Relaxed surfaces of MnZn3Ni4 (I4/mmm)

Miller indices refer to the conventional cell with roughly a = 5.4 Å, c = 6.4 Å. A slab's termination, or an adsorbate's site, needn't be the most stable one. Unless it was free, the lattice is the bulk crystal's, which may come from another functional.

A (101) slab (3 Mn, 12 Ni and 9 Zn atoms, net moment 14.3 μB), relaxed in r2SCAN with the first 8 atoms held:
24
Lattice="4.9911 0 0 2.0465 4.5523 0 0 0 24.6166" pbc="T T F"
Mn 2.945 1.905 11.275
Ni 5.44 1.905 11.275
Ni 3.968 4.181 11.275
Zn 6.463 4.181 11.275
Zn 0.898 0.581 13.342
Ni 3.394 0.581 13.342
Ni 1.921 2.857 13.342
Zn 4.417 2.857 13.342
Zn 3.409 2.205 7.031
Mn 6.97 4.509 6.983
Ni 5.905 2.254 7.283
Ni 4.478 4.462 7.283
Zn 1.401 0.907 9.239
Ni 3.912 0.902 9.159
Ni 2.427 3.199 9.159
Zn 4.907 3.174 9.269
Ni 4.875 1.523 15.425
Zn 2.396 1.55 15.362
Ni 3.388 3.822 15.425
Mn 5.893 3.812 15.427
Ni 2.821 0.267 17.365
Ni 1.4 2.464 17.365
Zn 3.913 2.531 17.545
Zn 0.321 0.207 17.566

A (110) slab (3 Mn, 12 Ni and 9 Zn atoms, net moment 15.1 μB), relaxed in r2SCAN with the first 8 atoms held:
24
Lattice="4.9911 0 0 -0.8981 4.9097 0 0 0 23.8641" pbc="T T F"
Zn 0 0 10.974
Ni 2.496 0 10.974
Ni -0.449 2.455 10.974
Mn 2.047 2.455 10.974
Ni 1.023 1.227 12.89
Zn 3.519 1.227 12.89
Zn 0.574 3.682 12.89
Ni 3.07 3.682 12.89
Mn 0 0 7.016
Zn 2.047 2.455 7.043
Ni 2.496 0 7.305
Ni -0.449 2.455 7.305
Ni 1.025 1.23 9.021
Ni 3.068 3.68 9.021
Zn 3.524 1.223 9.101
Zn 0.569 3.687 9.101
Mn 0 0 14.827
Ni 2.496 0 14.814
Ni -0.449 2.455 14.814
Zn 2.047 2.455 14.763
Ni 1.055 1.265 16.601
Ni 3.038 3.644 16.601
Zn 3.548 1.203 16.778
Zn 0.545 3.707 16.778

A (312) slab (7 Mn, 28 Ni and 21 Zn atoms, net moment 34.5 μB), relaxed in r2SCAN with the first 24 atoms held:
56
Lattice="4.9911 0 0 -1.7961 12.4583 0 0 0 24.1003" pbc="T T F"
Ni 1.023 4.507 10.162
Zn 3.519 4.507 10.162
Ni 0.125 10.736 10.162
Zn 2.621 10.736 10.162
Ni 0.449 0.425 10.917
Mn 2.945 0.425 10.917
Ni -0.449 6.654 10.917
Zn 2.047 6.654 10.917
Zn 1.472 2.572 11.672
Ni 3.968 2.572 11.672
Zn 0.574 8.801 11.672
Ni 3.07 8.801 11.672
Mn 0 4.719 12.428
Ni 2.496 4.719 12.428
Zn -0.898 10.948 12.428
Ni 1.598 10.948 12.428
Ni 1.921 0.637 13.183
Zn 4.417 0.637 13.183
Ni 1.023 6.866 13.183
Zn 3.519 6.866 13.183
Ni 0.449 2.784 13.939
Zn 2.945 2.784 13.939
Ni -0.449 9.013 13.939
Mn 2.047 9.013 13.939
Zn 3.463 2.102 7.207
Zn 2.61 8.381 7.228
Ni 0.937 2.215 7.375
Ni 0.084 8.498 7.352
Mn 2.059 4.328 7.758
Zn 1.197 10.58 7.815
Ni -0.442 4.225 8.006
Ni -1.312 10.507 7.992
Zn 1.557 0.182 8.542
Zn 0.567 6.413 8.54
Ni 4.063 0.174 8.634
Ni 3.083 6.425 8.659
Ni 2.442 2.373 9.409
Mn -0.932 8.564 9.439
Ni 1.567 8.569 9.433
Zn -0.059 2.319 9.493
Zn 1.532 4.955 14.603
Zn 0.625 11.202 14.621
Ni 4.008 4.941 14.705
Ni 3.121 11.156 14.673
Ni 3.362 0.889 15.45
Ni 2.406 7.082 15.458
Mn 0.879 0.851 15.603
Zn -0.067 7.106 15.599
Ni 1.934 3.054 16.097
Ni 0.985 9.261 16.09
Zn 4.4 2.935 16.316
Zn 3.441 9.137 16.277
Ni 0.536 5.023 16.702
Ni -0.398 11.191 16.746
Zn 2.091 11.402 16.869
Mn 3.038 5.211 16.973

A (213) slab (7 Mn, 28 Ni and 21 Zn atoms, net moment 33.9 μB), relaxed in r2SCAN with the first 24 atoms held:
56
Lattice="4.9911 0 0 -2.0465 11.7601 0 0 0 24.6833" pbc="T T F"
Ni -0.125 3.156 10.341
Zn 2.37 3.156 10.341
Zn -1.148 9.036 10.341
Ni 1.347 9.036 10.341
Ni 1.347 5.287 11.141
Mn 3.843 5.287 11.141
Zn 0.324 11.167 11.141
Ni 2.819 11.167 11.141
Ni 1.347 1.537 11.942
Zn 3.843 1.537 11.942
Zn 0.324 7.417 11.942
Ni 2.819 7.417 11.942
Zn 0.324 3.668 12.742
Ni 2.819 3.668 12.742
Ni -0.699 9.548 12.742
Mn 1.796 9.548 12.742
Ni -0.699 5.799 13.542
Zn 1.796 5.799 13.542
Zn -1.723 11.679 13.542
Ni 0.773 11.679 13.542
Mn 1.796 2.05 14.342
Ni 4.292 2.05 14.342
Ni 0.773 7.93 14.342
Zn 3.268 7.93 14.342
Zn 2.918 0.535 7.245
Zn -0.566 6.381 7.178
Ni 0.486 0.573 7.351
Ni 1.976 6.404 7.37
Mn 0.899 8.558 7.819
Zn 4.394 2.696 7.869
Ni 1.927 2.637 8.014
Ni 3.423 8.476 8.036
Zn 0.833 4.728 8.689
Ni 3.335 4.755 8.722
Ni -0.153 10.621 8.731
Zn 2.351 10.613 8.68
Ni -0.086 6.905 9.529
Mn 0.921 1.03 9.559
Ni 3.445 1.016 9.573
Zn 2.38 6.911 9.616
Zn -0.245 10.053 15.028
Ni 0.75 4.199 15.132
Zn 3.271 4.187 15.061
Ni 2.23 10.075 15.178
Ni 0.835 0.412 15.97
Zn 3.321 0.478 16.005
Mn -0.229 6.342 16.027
Ni 2.269 6.304 15.966
Ni 2.286 2.602 16.64
Ni -1.241 8.515 16.646
Zn -0.168 2.487 16.784
Zn 1.283 8.365 16.844
Ni 3.68 4.587 17.333
Ni 0.164 10.481 17.259
Zn 1.219 4.66 17.507
Mn 2.689 10.578 17.589
